Relaxed structures: P6/mmm ZrB2(0001) on P63/mmc Zr2InN(0001)

1 cell of ZrB2(0001) on 1 of Zr2InN(0001), with [2-1-10] along [11-20]; the film is strained by +3.8% and +3.8% in the plane and −1.8% along its normal. The learned potential PET-MAD placed the film on the substrate, for up to three pairs of terminations. DFT then relaxed up to 6 Å on each side of the interface, with the rest of the substrate held and the rest of the film rigid, and the same atoms of each slab alone.

The interface (8 B, 2 In, 2 N and 8 Zr atoms), relaxed in r2SCAN+rVV10:
20
Lattice="3.2854 0 0 -1.6427 2.8452 0 0 0 40.32" pbc="T T F"
In -0.005 1.886 6.997
Zr 1.64 0.948 9.491
N 1.642 2.845 10.713
Zr 0 1.897 11.984
In 1.643 0.948 14.452
Zr -0.008 1.903 16.915
N -1.639 2.845 18.074
Zr 1.649 0.946 19.466
B 0.009 1.893 21.187
B -1.635 2.842 21.21
Zr 1.651 0.946 22.922
B 0.01 1.893 24.665
B -1.634 2.843 24.664
Zr 1.652 0.945 26.397
B 0.009 1.894 28.139
B -1.633 2.842 28.139
Zr 1.651 0.945 29.86
B 0.006 1.892 31.647
B -1.636 2.84 31.648
Zr 1.65 0.946 33.334

The strained slab of P6/mmm ZrB2(0001) alone (8 B and 4 Zr atoms), relaxed in r2SCAN+rVV10:
12
Lattice="3.2854 0 0 -1.6427 2.8452 0 0 0 25.6" pbc="T T F"
B 0.002 1.9 6.74
B -1.627 2.841 6.74
Zr 1.651 0.948 8.332
B 0.007 1.898 10.117
B -1.632 2.844 10.117
Zr 1.651 0.948 11.86
B 0.009 0 13.602
B 0.009 1.897 13.602
Zr 1.65 0.948 15.323
B 0.005 1.895 17.11
B -1.637 2.843 17.111
Zr 1.649 0.949 18.797
